Relaxed structures: BaSe3

In BaSe3, one Se atom in 24 (site 2 of 3) was replaced by P or Br. All runs used one cell of 32 atoms, in which the atoms and the lattice relaxed.

BaSe3 (P21212), relaxed in r2SCAN:
{"group": "P2_12_12", "cell": {"a": 8.733, "b": 10.551, "c": 5.374}, "sites": [["Ba", "2a", 0, 0, 0.9952], ["Ba", "2b", 0, 0.5, 0.0084], ["Se", "4c", 0.1738, 0.783, 0.4188], ["Se", "4c", 0.2419, 0.0023, 0.4803], ["Se", "4c", 0.2481, 0.7499, 0.9959]]}

BaSe3 (P21212), relaxed in PBEsol:
{"group": "P2_12_12", "cell": {"a": 8.593, "b": 10.218, "c": 5.243}, "sites": [["Ba", "2a", 0, 0, 0.9922], ["Ba", "2b", 0, 0.5, 0.0097], ["Se", "4c", 0.172, 0.7757, 0.4266], ["Se", "4c", 0.2422, 0.01, 0.4837], ["Se", "4c", 0.2475, 0.7491, 0.9875]]}

BaSe3 (P21212), relaxed in r2SCAN+D4:
{"group": "P2_12_12", "cell": {"a": 8.662, "b": 10.487, "c": 5.347}, "sites": [["Ba", "2a", 0, 0, 0.9939], ["Ba", "2b", 0, 0.5, 0.0084], ["Se", "4c", 0.1723, 0.7817, 0.4196], ["Se", "4c", 0.2419, 0.0025, 0.4811], ["Se", "4c", 0.248, 0.7496, 0.9948]]}

P substituting for Se (site 2 of 3) in BaSe3 (P21212), 1 in 24, relaxed in r2SCAN:
32
Lattice="-8.7525 0.015 -5.3053 8.7547 -0.0745 -5.3094 0.0534 -10.7024 -0.0595" pbc="T T T"
Ba 0.081 -5.294 -10.611
Se -1.5 -8.464 -8.437
Se -2.141 -0.063 -8.094
Se 2.168 -10.734 -7.97
Se 2.291 -5.368 -7.957
Se -2.223 -5.424 -7.905
Se 2.825 -7.673 -7.63
Se -2.797 -3.114 -7.625
Se 1.531 -2.298 -7.253
Ba -0.028 -10.563 -5.448
Ba 4.446 -10.636 -5.427
Se 6.712 -8.094 -5.429
Se -2.237 -8.002 -5.385
Ba 4.472 -5.543 -5.363
Se -2.158 -2.692 -5.363
Ba -4.504 -0.211 -5.353
Se -6.526 -8.067 -5.342
Se 2.205 -8.005 -5.343
Ba 0.041 -5.37 -5.327
Ba -4.421 -5.232 -5.345
P 2.626 -2.805 -5.326
Se -6.65 -2.696 -5.311
Se 6.553 -2.736 -5.341
Se 1.489 -2.29 -3.435
Se -1.512 -8.451 -3.163
Se 2.139 -10.706 -2.912
Se -2.16 -0.044 -2.78
Se -2.189 -5.355 -2.628
Se 2.272 -5.4 -2.634
Se 2.89 -7.684 -2.296
Se -2.851 -3.086 -2.286
Ba 0.043 -0.089 -0.068

P substituting for Se (site 2 of 3) in BaSe3 (P21212), 1 in 24, relaxed in PBEsol:
32
Lattice="-8.6217 0.0318 -5.1782 8.6172 -0.0587 -5.1711 0.055 -10.3319 -0.0272" pbc="T T T"
Ba 0.051 -5.132 -10.323
Se -1.473 -8.052 -8.142
Se -2.117 -0.115 -7.877
Se 2.113 -10.245 -7.793
Se -2.185 -5.303 -7.698
Se 2.272 -5.09 -7.716
Se 2.833 -7.431 -7.453
Se -2.773 -2.897 -7.453
Se 1.487 -2.257 -7.238
Ba 4.371 -10.315 -5.262
Ba -0.023 -10.231 -5.292
Se 6.594 -7.811 -5.297
Se -2.185 -7.709 -5.276
Se 2.185 -7.748 -5.157
Ba 4.407 -5.335 -5.154
Ba 0.037 -5.156 -5.166
Ba -4.338 -5.047 -5.192
P 2.527 -2.736 -5.228
Se -6.572 -2.565 -5.201
Se -2.132 -2.571 -5.153
Ba -4.4 -0.128 -5.248
Se -6.394 -7.754 -5.125
Se 6.439 -2.635 -5.133
Se 1.502 -2.255 -3.235
Se -1.47 -8.075 -3.014
Se 2.086 -10.204 -2.789
Se -2.113 -0.119 -2.702
Se -2.188 -5.26 -2.553
Se 2.221 -5.138 -2.562
Se 2.846 -7.471 -2.263
Se -2.818 -2.91 -2.255
Ba 0.018 -0.048 -0.074

P substituting for Se (site 2 of 3) in BaSe3 (P21212), 1 in 24, relaxed in r2SCAN+D4:
32
Lattice="-8.6781 0.0163 -5.2752 8.6837 -0.0721 -5.2851 0.0527 -10.6358 -0.0559" pbc="T T T"
Ba 0.078 -5.265 -10.558
Se -1.472 -8.393 -8.382
Se -2.122 -0.06 -8.046
Se 2.154 -10.663 -7.935
Se -2.203 -5.391 -7.865
Se 2.274 -5.334 -7.915
Se 2.821 -7.637 -7.596
Se -2.785 -3.079 -7.588
Se 1.506 -2.296 -7.238
Ba 4.409 -10.579 -5.397
Ba -0.023 -10.499 -5.421
Se 6.66 -8.042 -5.405
Se -2.219 -7.949 -5.356
Se -6.468 -8.013 -5.304
Se 2.191 -7.962 -5.312
Ba 4.436 -5.509 -5.327
Ba 0.045 -5.333 -5.299
Ba -4.379 -5.201 -5.309
P 2.591 -2.793 -5.302
Se -6.591 -2.677 -5.282
Se -2.131 -2.667 -5.329
Se 6.492 -2.716 -5.308
Ba -4.455 -0.193 -5.326
Se 1.462 -2.287 -3.402
Se -1.488 -8.382 -3.134
Se 2.122 -10.637 -2.885
Se -2.134 -0.045 -2.759
Se 2.254 -5.362 -2.625
Se -2.177 -5.322 -2.617
Se 2.88 -7.644 -2.289
Se -2.836 -3.052 -2.28
Ba 0.041 -0.084 -0.068

Br substituting for Se (site 2 of 3) in BaSe3 (P21212), 1 in 24, relaxed in r2SCAN:
32
Lattice="-8.707 -0.065 -5.2844 8.7303 -0.0144 -5.323 -0.0303 -10.8022 -0.0788" pbc="T T T"
Ba -0.042 -10.813 -10.619
Ba -0.073 -5.462 -10.529
Se 1.966 -2.667 -8.583
Se -1.61 -8.574 -8.447
Se 2.217 -10.783 -8.158
Se -2.236 -10.867 -8.123
Se 2.122 -5.386 -8.075
Se -2.336 -5.48 -7.914
Se 2.567 -8.078 -7.723
Se -2.899 -3.171 -7.589
Ba 4.296 -10.772 -5.58
Ba 0.026 -10.82 -5.538
Ba 4.259 -5.414 -5.489
Se 2.126 -8.152 -5.35
Se -6.71 -8.105 -5.356
Se -2.033 -8.118 -5.398
Se 6.475 -8.106 -5.434
Ba 0.02 -5.388 -5.405
Se -5.809 -2.705 -5.407
Br 2.099 -2.713 -5.383
Ba -4.317 -10.505 -5.327
Ba -4.358 -5.722 -5.272
Se -2.202 -2.742 -5.347
Se 6.454 -2.74 -5.338
Se -1.488 -8.536 -3.097
Se -2.024 -0.055 -2.776
Se -2.215 -5.451 -2.607
Se 2.194 -5.361 -2.634
Se 2.036 -0.055 -2.616
Se 2.71 -7.673 -2.331
Se -2.771 -3.126 -2.329
Se 1.405 -2.247 -1.973

Br substituting for Se (site 2 of 3) in BaSe3 (P21212), 1 in 24, relaxed in PBEsol:
32
Lattice="-8.5561 -0.0533 -5.1791 8.5647 -0.0025 -5.1936 -0.0308 -10.5093 -0.0553" pbc="T T T"
Ba -0.029 -10.542 -10.382
Ba -0.071 -5.28 -10.305
Se 1.882 -2.578 -8.306
Se -1.578 -8.286 -8.204
Se 2.176 -10.464 -7.933
Se 2.069 -5.223 -7.853
Se -2.151 -0.147 -7.877
Se -2.303 -5.375 -7.742
Se 2.605 -7.831 -7.542
Se -2.886 -3.015 -7.448
Ba 0.005 -10.501 -5.401
Ba 4.238 -10.45 -5.404
Se -2.014 -7.873 -5.305
Se 6.376 -7.865 -5.33
Ba 4.188 -5.274 -5.321
Se -5.79 -2.628 -5.302
Br 2.04 -2.619 -5.301
Ba -4.231 -10.245 -5.222
Se -6.585 -7.89 -5.165
Se 2.074 -7.912 -5.166
Ba -0.012 -5.232 -5.246
Se -2.212 -2.633 -5.169
Se 6.347 -2.633 -5.161
Ba -4.293 -5.536 -5.139
Se -1.454 -8.249 -2.976
Se 1.95 -10.491 -2.668
Se -1.995 -0.12 -2.71
Se 2.166 -5.128 -2.554
Se -2.183 -5.377 -2.549
Se 2.652 -7.488 -2.288
Se -2.745 -2.992 -2.297
Se 1.356 -2.236 -2.065

Br substituting for Se (site 2 of 3) in BaSe3 (P21212), 1 in 24, relaxed in r2SCAN+D4:
32
Lattice="-8.6346 -0.053 -5.2628 8.6598 -0.0201 -5.3047 -0.0192 -10.7411 -0.0726" pbc="T T T"
Ba -0.029 -10.754 -10.578
Ba -0.054 -5.401 -10.491
Se 1.928 -2.659 -8.543
Se -1.566 -8.503 -8.414
Se -2.207 -10.796 -8.087
Se 2.212 -10.726 -8.12
Se 2.111 -5.361 -8.037
Se -2.313 -5.444 -7.887
Se 2.582 -8.036 -7.691
Se -2.883 -3.135 -7.562
Ba 0.04 -10.77 -5.511
Ba 4.28 -10.711 -5.546
Ba 4.234 -5.39 -5.458
Se -2.002 -8.065 -5.376
Se 6.438 -8.053 -5.417
Ba 0.027 -5.353 -5.376
Se -5.787 -2.697 -5.387
Br 2.104 -2.701 -5.364
Ba -4.274 -10.447 -5.304
Se -6.649 -8.051 -5.327
Se 2.121 -8.107 -5.324
Se -2.193 -2.718 -5.316
Se 6.407 -2.718 -5.31
Ba -4.312 -5.683 -5.242
Se -1.46 -8.468 -3.074
Se -2.008 -0.049 -2.76
Se -2.189 -5.412 -2.596
Se 2.186 -5.333 -2.624
Se 2.023 -0.06 -2.611
Se 2.707 -7.644 -2.322
Se -2.758 -3.091 -2.316
Se 1.367 -2.25 -1.984
